Relaxed point defects in Co2MnSn (Fm-3m)

Each is one defect in a periodic cell, named by the atoms that it adds and removes. Nearby atoms may have rearranged, and its site needn't be the most stable one. Unless it was free, the lattice is the bulk crystal's, which may come from another functional.

One interstitial F atom (Co32FMn16Sn16, net moment 82.9 μB), relaxed in r2SCAN with the lattice free:
65
Lattice="-6.0009 6.0009 5.995 -5.9601 -5.9602 5.9949 5.9601 5.9601 5.995" pbc="T T T"
Mn -0.016 3.007 3.024
Co -4.483 1.515 4.496
Co -1.51 1.505 4.503
Sn -3.005 0.008 5.989
Sn -5.962 3.021 5.989
Mn -2.989 2.984 5.989
Sn 0.007 2.985 5.989
Sn -2.849 5.84 5.989
Co -7.435 -4.44 7.5
Co -4.489 -1.494 7.5
Co -7.504 -1.425 7.528
Co -7.456 1.524 7.476
Co -4.483 1.515 7.482
Co -1.51 1.505 7.476
Co -4.477 4.523 7.5
Co -1.463 4.454 7.528
Co 1.487 4.502 7.476
Co -1.532 7.469 7.5
Co -4.504 7.495 7.872
Sn -5.963 0.035 8.987
Mn -2.989 0.02 8.987
Mn -5.978 3.009 8.987
Sn -3.003 2.994 8.987
Mn -0.016 3.007 8.955
Sn -6.036 5.962 9.042
Mn -2.99 5.982 9.019
Sn -0.003 5.995 8.987
Mn 2.971 5.98 8.987
Sn -2.971 9.028 9.042
Sn 2.957 8.955 8.987
Co -7.423 -1.506 10.446
Co -1.544 4.535 10.446
Co -4.474 -1.458 10.498
Co -10.437 -1.437 10.473
Co -7.492 1.509 10.473
Co -4.483 1.515 10.491
Co -1.475 1.521 10.473
Co -7.492 4.507 10.507
Co -4.493 4.488 10.498
Co 1.471 4.466 10.473
Co -4.504 7.495 10.514
Co -1.496 7.484 10.498
Co -1.515 10.483 10.507
Mn -5.952 0.02 11.984
Sn -2.977 0.036 11.984
F -10.464 1.535 11.984
Sn -5.99 2.993 11.984
Mn -3.014 3.009 11.984
Mn -8.921 3.078 11.984
Sn -0.158 3.149 11.984
Mn -5.996 6.003 11.984
Sn -3.013 6.005 11.984
Mn -0.018 6.006 11.984
Mn -3.012 8.987 11.984
Mn -0.086 11.912 11.984
Co -4.483 1.515 13.477
Co -7.492 4.507 13.461
Co -4.493 4.488 13.471
Co -4.504 7.495 13.455
Co -1.515 10.483 13.461
Sn -6.036 5.962 14.927
Mn -2.99 5.982 14.95
Sn -2.971 9.028 14.927
Mn -5.978 3.009 14.982
Co -4.504 7.495 16.096
